Relaxed structures: Zn0.375Cd0.625Se/Zn0.1875Mg0.8125Se on InP(001)

Each layer is strained to the substrate's lattice, and an alloy is one quasirandom cell.

A superlattice of the two layers (Cd15Mg20Se48Zn13), relaxed in r2SCAN:
96
Lattice="8.3226 0 0 0 8.3226 0 0 0 35.6355" pbc="T T T"
Cd 4.161 0.043 0.833
Zn 0 0.059 0.807
Cd 0 4.123 0.807
Cd 4.161 4.111 0.802
Se 1.957 0.123 2.288
Se 6.366 0.123 2.288
Se 2.082 4.044 2.417
Se 6.24 4.044 2.416
Zn 2.041 2.045 3.831
Zn 6.281 2.045 3.83
Cd 2.034 6.285 3.794
Cd 6.289 6.285 3.794
Se 4.161 1.951 5.135
Se 0 2.076 5.263
Se 4.161 6.342 5.32
Se 0 6.233 5.445
Zn 0 0.034 6.686
Zn 4.162 0.032 6.678
Zn 0 4.113 6.703
Cd 4.161 4.094 6.699
Se 2.081 0.014 8.022
Se 6.242 0.014 8.022
Se 1.961 4.157 8.161
Se 6.362 4.157 8.161
Cd 2.03 2.035 9.703
Cd 6.293 2.035 9.704
Cd 2.033 6.298 9.713
Cd 6.29 6.298 9.713
Se 4.161 2.087 11.222
Se 4.161 6.239 11.276
Se 0 1.956 11.369
Se 0 6.376 11.421
Cd 0 4.141 12.841
Zn 0 0.036 12.884
Cd 4.161 0.031 12.852
Cd 4.161 4.132 12.867
Se 1.98 0.113 14.341
Se 6.342 0.113 14.34
Se 2.069 4.056 14.466
Se 6.253 4.056 14.465
Zn 2.051 2.045 15.874
Zn 6.271 2.045 15.873
Cd 2.047 6.288 15.862
Cd 6.275 6.288 15.862
Se 4.161 2.055 17.202
Se -0.001 2.005 17.285
Se 4.161 6.251 17.42
Se 8.322 6.307 17.503
Zn 8.319 0.048 18.816
Mg 4.16 0.05 18.8
Mg 0 4.104 18.788
Mg 4.162 4.104 18.769
Se 2.018 0.033 20.232
Se 6.301 0.032 20.233
Se 2.079 4.134 20.259
Se 6.244 4.134 20.259
Mg 2.045 6.248 21.704
Mg 6.278 6.247 21.707
Mg 2.048 2.079 21.76
Mg 6.275 2.079 21.761
Se 4.161 6.246 23.138
Se 4.161 2.078 23.18
Se 0.001 2.083 23.298
Se 0.001 6.238 23.264
Mg 4.162 4.172 24.631
Zn 0.003 8.316 24.641
Mg 4.163 8.313 24.625
Zn 0.003 4.164 24.651
Se 2.029 8.32 26.045
Se 6.297 8.32 26.044
Se 2.023 4.162 26.065
Se 6.303 4.162 26.063
Mg 2.042 2.069 27.544
Mg 6.281 2.069 27.542
Mg 2.042 6.252 27.538
Mg 6.281 6.252 27.537
Se 4.162 2.093 28.986
Se 4.162 6.229 28.971
Se -0.001 2.025 29.084
Se -0.001 6.287 29.068
Mg 4.16 8.314 30.444
Mg 0 4.165 30.505
Mg 4.162 4.17 30.493
Zn 8.319 8.307 30.482
Se 2.029 8.301 31.885
Se 6.29 8.301 31.887
Se 2.073 4.182 31.984
Se 6.25 4.182 31.985
Mg 2.045 2.049 33.384
Mg 6.276 2.049 33.385
Mg 2.044 6.275 33.46
Mg 6.278 6.275 33.462
Se 4.161 2.064 34.785
Se 0 1.973 34.906
Se 4.161 6.251 34.892
Se 0 6.362 35.015
